Relaxed surfaces of AcWN3 (R3c)

Miller indices refer to the conventional cell with roughly a = 5.7 Å, c = 14.1 Å. A slab's termination, or an adsorbate's site, needn't be the most stable one. Unless it was free, the lattice is the bulk crystal's, which may come from another functional.

A (10-14) slab (16 Ac, 48 N and 16 W atoms), relaxed in r2SCAN with the first 32 atoms held:
80
Lattice="8.1613 0 0 0 11.5099 0 0 0 27.3734" pbc="T T F"
W 0.157 0 12.035
W 4.238 0 12.035
W 0.157 5.755 12.035
W 4.238 5.755 12.035
Ac 2.158 2.877 12.09
Ac 6.239 2.877 12.09
Ac 2.158 8.632 12.09
Ac 6.239 8.632 12.09
N 6.095 0.097 12.285
N 2.014 5.658 12.285
N 6.095 5.852 12.285
N 2.014 11.413 12.285
N 3.98 1.49 13.687
N 8.06 4.265 13.687
N 3.98 7.245 13.687
N 8.06 10.02 13.687
N 0.035 1.394 13.784
N 4.116 4.361 13.784
N 0.035 7.149 13.784
N 4.116 10.116 13.784
W 0.135 2.877 14.928
W 4.215 2.877 14.928
W 0.135 8.632 14.928
W 4.215 8.632 14.928
Ac 2.136 0 14.983
Ac 6.216 0 14.983
Ac 2.136 5.755 14.983
Ac 6.216 5.755 14.983
N 6.073 2.781 15.179
N 1.992 2.974 15.179
N 6.073 8.536 15.179
N 1.992 8.729 15.179
N 4.11 7.263 8.024
N 0.03 10.002 8.024
N 0.014 1.478 8.074
N 4.095 4.277 8.074
N 0.09 6.985 8.172
N 4.17 10.28 8.172
Ac 2.213 5.936 8.921
Ac 6.111 5.967 8.853
Ac 2.03 11.298 8.853
Ac 6.293 11.328 8.921
W 0.122 8.564 9.114
W 4.203 8.701 9.114
W 0.122 2.653 9.378
N 6.139 2.821 9.399
N 2.058 2.934 9.399
W 4.203 3.102 9.378
N 6.147 8.557 9.512
N 2.066 8.708 9.512
N 3.995 1.292 10.69
N 8.076 4.463 10.69
N 4.03 7.061 10.804
N 8.111 10.204 10.804
N 0.092 1.582 10.957
N 4.173 4.173 10.957
N 0.088 7.309 11.064
N 4.169 9.956 11.064
N 3.976 1.42 16.531
N 8.057 4.335 16.531
N 3.999 7.222 16.566
N 8.08 10.043 16.566
N 0.268 1.478 17.02
N 4.349 4.277 17.02
N 7.856 7.222 17.146
N 3.776 10.043 17.146
W 4.272 0.199 17.899
W 0.192 5.556 17.899
W 3.872 5.911 17.866
W 7.952 11.354 17.866
Ac 2.213 2.778 17.954
Ac 6.294 2.977 17.954
Ac 5.904 8.535 17.963
Ac 1.823 8.73 17.963
N 6.119 0.054 18.35
N 2.038 5.701 18.35
N 4.873 6.629 19.144
N 0.792 10.635 19.144
N 3.346 0.992 19.192
N 7.427 4.762 19.192

A (02-21) slab (20 Ac, 60 N and 20 W atoms), relaxed in r2SCAN with the first 32 atoms held:
100
Lattice="10.0415 0 0 3.2983 11.0272 0 0 0 28.0727" pbc="T T F"
W 6.962 0.921 12.207
W 8.611 6.435 12.207
N 5.855 2.808 12.687
N 7.504 8.321 12.687
N 10.82 2.67 12.764
Ac 1.859 5.451 12.809
N 12.469 8.183 12.764
Ac 3.508 10.964 12.809
N 5.001 0.053 12.851
N 6.65 5.567 12.851
W 5.276 4.429 13.434
W 6.925 9.942 13.434
N 3.315 3.46 13.914
N 4.964 8.974 13.914
N 7.54 0.849 13.991
Ac 8.566 3.445 14.036
N 9.19 6.362 13.991
Ac 10.215 8.958 14.036
N 2.464 0.718 14.079
N 4.113 6.231 14.079
W 1.941 2.423 14.662
W 3.591 7.936 14.662
N 10.875 4.309 15.141
N 12.525 9.823 15.141
N 5.799 4.172 15.218
N 7.448 9.685 15.218
Ac 5.231 1.439 15.264
N 10.021 1.555 15.306
Ac 6.88 6.953 15.264
N 11.67 7.068 15.306
W 8.648 0.417 15.889
W 10.297 5.93 15.889
N 6.257 1.236 7.608
N 7.886 6.661 7.611
Ac 3.362 8.023 8.215
N 4.864 6.019 8.733
W 6.531 7.003 8.735
W 4.932 1.518 8.774
N 5.743 8.751 8.887
N 3.461 0.31 8.997
Ac 8.223 0.603 9.129
Ac 9.795 5.919 9.131
N 10.978 8.898 9.143
N 4.384 3.3 9.192
N 9.092 3.371 9.343
W 3.46 4.913 9.867
W 5.158 10.565 9.854
N 2.471 6.702 10.055
N 0.926 1.2 10.171
N 3.411 9.556 10.183
N 5.926 1.11 10.299
N 1.791 4.009 10.28
N 7.437 6.651 10.326
Ac 8.426 9.507 10.417
Ac 6.792 3.94 10.46
W 10.196 2.94 10.794
W 11.673 8.5 10.866
N 9.99 7.495 11.413
N 8.4 1.897 11.489
N 4.232 4.919 11.496
N 5.877 10.289 11.487
N 9.27 4.79 11.604
N 10.843 10.235 11.596
Ac 3.387 1.99 11.696
Ac 5.049 7.522 11.716
N 2.491 2.356 16.42
N 8.425 4.958 16.362
N 4.096 7.888 16.436
N 10.054 10.461 16.445
N 7.573 2.18 16.52
Ac 5.307 10.433 16.468
Ac 3.753 4.888 16.564
N 9.193 7.7 16.606
W 7.073 3.902 17.296
W 8.629 9.442 17.261
N 4.191 0.242 17.591
N 9.324 0.105 17.69
Ac 10.366 2.907 17.694
N 10.987 5.63 17.699
N 6.03 5.769 17.654
Ac 11.993 8.399 17.687
N 6.645 8.595 17.695
N 5.189 2.945 17.759
W 3.792 1.958 18.616
W 5.408 7.321 18.623
N 7.968 3.715 18.843
N 3.48 6.536 18.908
N 1.846 0.922 19.05
N 2.6 3.609 19.032
N 9.2 9.338 18.998
Ac 7.026 1.026 19.126
Ac 8.675 6.333 19.122
N 4.29 9.178 19.224
W 2.045 5.387 19.282
W 3.601 10.916 19.298
Ac 6.842 9.959 19.995
N 4.593 1.358 20.08
N 6.401 7.296 20.086
N 9.045 0.391 20.448
N 10.787 5.868 20.426

A (11-23) slab (10 Ac, 30 N and 10 W atoms), relaxed in r2SCAN with the first 16 atoms held:
50
Lattice="5.7869 0 0 2.8616 9.5483 0 0 0 28.2617" pbc="T T F"
W 6.04 8.596 12.404
N 4.418 0.406 12.775
N 1.525 0.499 12.819
N 2.911 5.112 12.813
Ac 6.001 5.139 12.983
W 6.072 1.649 13.633
N 4.322 2.955 14.131
N 5.804 7.888 14.126
N 1.429 3.037 14.17
Ac 3.107 7.74 14.213
W 3.179 4.25 14.863
N 4.418 5.609 15.234
N 5.836 0.767 15.273
N 7.312 5.702 15.278
Ac 3.139 0.793 15.443
W 6.072 6.852 16.093
N 6.033 9.298 7.692
W 3.01 1.013 8.937
Ac 6.059 7.14 9.153
N 1.404 2.075 9.264
N 4.459 2.161 9.309
N 2.849 7.181 9.418
W 5.968 3.36 10.04
N 4.473 4.826 10.27
N 7.214 4.77 10.321
N 5.788 9.389 10.395
Ac 3.037 9.486 10.566
W 3.169 6.092 10.87
N 5.838 2.702 11.747
N 7.184 7.312 11.73
Ac 3.08 2.734 11.755
N 4.317 7.354 11.788
Ac 6.03 3.255 16.524
N 2.907 3.611 16.659
N 7.301 8.13 16.733
N 4.416 8.101 16.752
W 3.125 9.414 17.401
Ac 3.102 5.892 17.741
N 1.628 1.22 17.766
N 4.542 1.375 17.823
N 5.856 5.854 17.785
W 3.076 2.352 18.719
Ac 5.982 8.431 19.138
N 2.91 8.777 19.137
N 1.535 3.712 19.271
N 4.426 3.779 19.394
W 5.916 4.947 19.437
Ac 5.95 1.619 20.109
N 2.956 1.32 20.2
N 6.029 6.364 20.541
